Relaxed point defects in Ir19Al18Si24 (I4/mmm)

Each is one defect in a periodic cell, named by the atoms that it adds and removes. Nearby atoms may have rearranged, and its site needn't be the most stable one. Unless it was free, the lattice is the bulk crystal's, which may come from another functional.

One Ir vacancy (Al18Ir18Si24), relaxed in r2SCAN:
60
Lattice="-8.4994 0 0 4.2497 4.2497 12.7676 16.9989 16.9989 25.5352" pbc="T T T"
Ir -5.672 0 0
Ir -2.827 0 0
Ir -4.25 1.423 4.256
Al 0 2.125 4.256
Si -2.858 2.858 5.646
Si 2.858 2.858 5.646
Al 0 4.25 6.384
Ir 4.25 4.25 7.088
Al -2.124 4.25 8.512
Al 2.124 4.25 8.512
Ir 4.25 4.25 9.936
Al 0 4.25 10.639
Si 2.858 5.641 11.378
Si 5.641 5.641 11.378
Al 0 6.374 12.768
Ir 4.25 7.077 12.768
Al 2.125 8.499 12.768
Al 6.374 8.499 12.768
Si 2.858 5.641 14.158
Si 5.641 5.641 14.158
Ir 8.499 8.499 14.191
Al 4.25 8.499 14.896
Si 1.391 7.109 15.633
Si 7.109 7.109 15.633
Si 7.109 9.89 15.633
Si 9.89 9.89 15.633
Ir 2.827 8.499 17.024
Ir 5.673 8.499 17.024
Al 4.25 10.624 17.023
Ir 8.499 11.326 17.024
Si 7.107 9.891 18.414
Si 9.891 9.891 18.414
Al 8.499 12.749 19.151
Si 5.642 11.357 19.889
Si 11.357 11.357 19.889
Ir 4.25 9.922 21.279
Al 8.499 10.625 21.28
Ir 7.077 12.749 21.279
Ir 9.922 12.749 21.279
Si 5.641 11.358 22.669
Si 11.358 11.358 22.669
Si 11.358 14.14 22.669
Si 14.14 14.14 22.669
Al 8.499 12.749 23.407
Ir 12.749 12.749 24.112
Si 9.891 15.607 24.145
Si 15.607 15.607 24.145
Ir 8.499 14.172 25.535
Al 12.749 14.875 25.535
Si 9.891 15.607 26.925
Si 15.607 15.607 26.925
Al 12.749 16.999 27.664
Ir 16.999 16.999 28.367
Al 10.625 16.999 29.791
Al 14.874 16.999 29.791
Ir 16.999 16.999 31.215
Si 15.607 18.391 32.656
Si 18.391 18.391 32.656
Al 12.749 19.123 34.047
Ir 16.999 19.826 34.046
